Relaxed structures: NaGa11S18

A second Na atom was put on Ga sites at different distances from the first, in Na-doped Ga2S3. All runs used one cell of 30 atoms, in which the atoms and the lattice relaxed.

NaGa11S18 (P1), relaxed in r2SCAN:
30
Lattice="6.4637 0.0168 -0.0888 -3.2168 5.728 -0.0416 -0.2492 -0.2798 18.1836" pbc="T T T"
Ga 5.405 1.736 -0.082
Ga 1.964 3.624 -0.038
S 1.068 1.713 0.615
S 4.224 3.645 0.557
S 0.997 5.61 0.616
Ga 4.308 3.569 2.9
Ga 4.317 -0.026 3.011
S 2.113 3.722 3.609
S -1.12 5.548 3.606
S 5.353 1.797 3.698
Ga -0.918 5.606 5.945
Ga 2.154 3.797 5.967
S 1.219 1.803 6.668
S -2.098 3.769 6.667
S 1.127 5.575 6.755
Ga 1.216 1.938 9.032
Ga -2.091 3.698 9.001
S -0.951 1.861 9.548
S 2.116 -0.076 9.872
S 2.386 3.619 9.914
Na 4.76 2.236 11.983
Ga 1.891 0.108 12.168
S 0.857 5.469 12.646
S 0.987 2.071 12.813
S -2.398 4.398 13.642
Ga 0.755 5.338 14.828
Ga 0.685 1.616 14.956
S -1.577 5.227 15.365
S 4.972 1.491 15.768
S 1.723 3.471 15.85

NaGa11S18 (P1), relaxed in PBEsol:
30
Lattice="6.3862 0.0022 -0.0699 -3.1912 5.688 -0.0455 -0.1944 -0.2617 18.0474" pbc="T T T"
Ga 5.344 1.707 -0.069
Ga 1.95 3.592 -0.016
S 1.091 1.646 0.593
S 4.208 3.643 0.562
S 0.935 5.559 0.615
Ga 4.267 3.539 2.901
Ga 4.285 -0.029 3.012
S 2.061 3.649 3.577
S -1.133 5.554 3.58
S -1.03 1.78 3.752
Ga 2.123 3.757 5.935
Ga -0.915 5.569 5.914
S 1.145 1.779 6.622
S -2.049 3.69 6.602
S 1.138 5.57 6.712
Ga -2.085 3.663 8.941
Ga 1.174 1.909 8.98
S -0.993 1.796 9.504
S 2.142 -0.082 9.779
S 2.3 3.629 9.846
Na 4.777 2.22 11.984
Ga 1.91 0.115 12.072
S 0.895 5.383 12.53
S 1.097 2.118 12.711
S -2.401 4.405 13.538
Ga 0.788 5.303 14.719
Ga 0.746 1.626 14.85
S -1.539 5.189 15.263
S 4.942 1.526 15.643
S 1.803 3.469 15.738

NaGa5S9 (P1), close pair, relaxed in r2SCAN:
30
Lattice="6.5468 0.0575 -0.0164 -3.2199 5.6335 0.255 -0.046 0.7789 18.5312" pbc="T T T"
Ga -0.907 1.759 0.106
Ga 2.136 3.61 0.22
S 1.169 1.731 0.866
S 4.393 3.638 0.872
S 1.167 5.578 0.953
Ga 4.473 3.439 3.199
Ga 1.214 5.516 3.276
S 2.244 3.52 3.839
S -1.001 5.33 3.945
S 5.422 1.596 3.989
Ga 2.405 3.382 6.152
Ga -1.043 5.264 6.294
S 1.251 1.555 6.884
S 4.482 3.474 6.941
S 1.216 5.16 7.07
S 1.224 4.474 9.033
Ga 0.678 2.197 9.319
Na 3.98 4.439 9.484
S 5.218 2.071 10.006
S 2.116 0.83 10.484
Na -1.017 3.561 12.267
Ga 2.296 1.414 12.636
S 4.524 1.21 13.148
S 1.466 3.409 13.312
S -1.893 5.57 14.409
Ga 4.392 0.957 15.311
Ga 1.099 2.884 15.435
S 2.075 0.789 15.896
S -1.083 2.698 16.334
S 2.145 4.65 16.48

NaGa5S9 (P1), close pair, relaxed in PBEsol:
30
Lattice="6.471 0.0449 0.0022 -3.1923 5.5919 0.2447 0.0053 0.7753 18.3775" pbc="T T T"
Ga -0.892 1.735 0.092
Ga 2.122 3.566 0.24
S 1.177 1.667 0.872
S 4.374 3.622 0.883
S 1.104 5.523 0.936
Ga 4.416 3.394 3.203
Ga 1.185 5.461 3.256
S 2.175 3.441 3.801
S -1.039 5.327 3.904
S 5.365 1.56 4.028
Ga 2.375 3.379 6.113
Ga -1.03 5.243 6.247
S 1.174 1.568 6.821
S 4.442 3.43 6.943
S 1.221 5.194 7.008
S 1.146 4.47 8.959
Ga 0.675 2.172 9.207
Na 3.878 4.382 9.485
S 5.141 2.01 9.955
S 2.144 0.828 10.362
Na -0.919 3.531 12.179
Ga 2.328 1.403 12.519
S 4.559 1.142 12.999
S 1.569 3.419 13.208
S -1.871 5.532 14.268
Ga 4.417 0.919 15.174
Ga 1.167 2.85 15.32
S 2.102 0.745 15.773
S -1.028 2.713 16.168
S 2.242 4.605 16.352

NaGa5S9 (P1), middle pair, relaxed in r2SCAN:
30
Lattice="6.5095 0.1293 0.0035 -3.1418 5.7852 -0.1932 0.0035 -0.6243 18.1268" pbc="T T T"
Ga 2.04 3.698 -0.102
S 4.304 3.727 0.488
S 1.144 5.748 0.465
S 1.114 1.796 0.57
Ga 4.387 3.713 2.839
Ga 4.288 0.073 3.025
S -1.09 5.601 3.399
S 2.181 3.895 3.481
S 5.313 1.91 3.715
Ga 2.058 3.885 5.841
Ga 2.159 0.085 5.937
S -2.204 4.011 6.523
S 1.125 1.984 6.568
S 4.22 -0.052 6.74
Ga -1.867 4.007 8.751
Na 1.168 2.197 9.328
S 4.88 1.998 9.459
S 2.538 -0.241 9.858
S 3.404 3.23 10.473
Ga 2.264 -0.355 12.101
Na 5.204 1.843 12.21
S 1.326 5.099 12.453
S 1.362 1.634 12.734
S -1.927 4.062 13.475
Ga 1.24 4.987 14.646
Ga 1.057 1.228 14.89
S -1.096 4.931 15.196
S 5.372 1.121 15.709
S 2.11 3.109 15.718
Ga 5.508 1.188 18.058

NaGa5S9 (P1), middle pair, relaxed in PBEsol:
30
Lattice="6.4297 0.1263 0.0446 -3.1062 5.7377 -0.2444 0.1202 -0.723 17.927" pbc="T T T"
Ga 2.023 3.656 -0.106
S 1.077 5.689 0.43
S 1.136 1.719 0.528
S 4.28 3.721 0.482
Ga 4.327 3.688 2.827
Ga 4.227 0.078 3.041
S -1.13 5.611 3.323
S 2.105 3.821 3.43
S 5.297 1.904 3.701
Ga 1.992 3.872 5.79
Ga 2.088 0.113 5.908
S -2.179 3.942 6.399
S 1.023 1.997 6.548
S 4.171 0.039 6.672
Ga -1.786 3.936 8.623
Na 1.239 2.159 9.306
S 4.859 1.941 9.408
S 2.685 -0.302 9.692
S 3.448 3.217 10.48
Ga -0.748 5.268 11.683
Na 5.274 1.677 12.146
S 1.448 4.88 12.231
S 1.521 1.54 12.579
S -1.847 3.919 13.212
Ga 1.349 4.79 14.434
Ga 1.185 1.075 14.73
S -0.98 4.723 14.973
S 5.4 1.007 15.529
S 2.272 2.954 15.519
Ga 5.556 1.052 17.879

NaGa5S9 (P1), far pair, relaxed in r2SCAN:
30
Lattice="6.5433 0.013 -0.1173 -3.2573 5.686 0.0381 -0.3336 -0.0676 18.2208" pbc="T T T"
Ga 2.008 3.64 -0.049
Na -1.022 1.817 0.398
S 0.53 5.265 0.629
S 4.038 4.344 0.664
S 1.747 1.644 0.834
Ga 4.045 3.725 2.858
Ga 0.779 5.643 2.886
S 5.2 1.838 3.257
S 1.909 3.763 3.719
S -1.337 5.579 3.808
Ga 1.999 3.845 6.04
Ga -1.109 5.608 6.095
S 4.228 3.773 6.648
S 1.014 1.843 6.711
S 0.964 5.617 6.877
Ga 4.206 3.739 8.984
Ga 0.972 1.986 9.057
S 1.954 0.002 9.837
S -1.162 1.947 9.764
S 2.134 3.746 9.806
Ga 2.081 0.196 12.148
Na -1.36 2.243 12.482
S 0.996 5.42 12.602
S 1.373 2.218 12.802
S -2.276 4.531 13.734
Ga 1.013 5.462 14.821
Ga 0.882 1.728 14.951
S -1.337 5.334 15.415
S 5.302 1.593 15.637
S 1.888 3.575 15.892

NaGa5S9 (P1), far pair, relaxed in PBEsol:
30
Lattice="6.4424 -0.0033 -0.0951 -3.2209 5.6337 0.0474 -0.2687 -0.0011 18.087" pbc="T T T"
Ga 1.978 3.598 -0.008
Na -0.989 1.829 0.378
S 0.481 5.225 0.634
S -2.452 4.377 0.784
S 1.782 1.587 0.871
Ga 3.981 3.695 2.872
Ga 0.762 5.603 2.896
S 5.182 1.83 3.238
S 1.835 3.685 3.702
S -1.358 5.591 3.803
Ga 1.952 3.798 6.026
Ga -1.108 5.561 6.089
S 4.177 3.667 6.626
S 0.918 1.815 6.67
S 0.967 5.599 6.866
Ga 0.904 1.958 9.011
Ga 4.1 3.688 8.966
S 1.963 0.005 9.746
S -1.221 1.882 9.744
S 2.008 3.768 9.728
Ga 2.11 0.227 12.047
Na -1.257 2.279 12.453
S 1.054 5.341 12.503
S 1.523 2.299 12.683
S -2.25 4.565 13.656
Ga 1.072 5.457 14.724
Ga 0.985 1.788 14.829
S -1.265 5.331 15.332
S -1.16 1.688 15.585
S 1.996 3.608 15.803
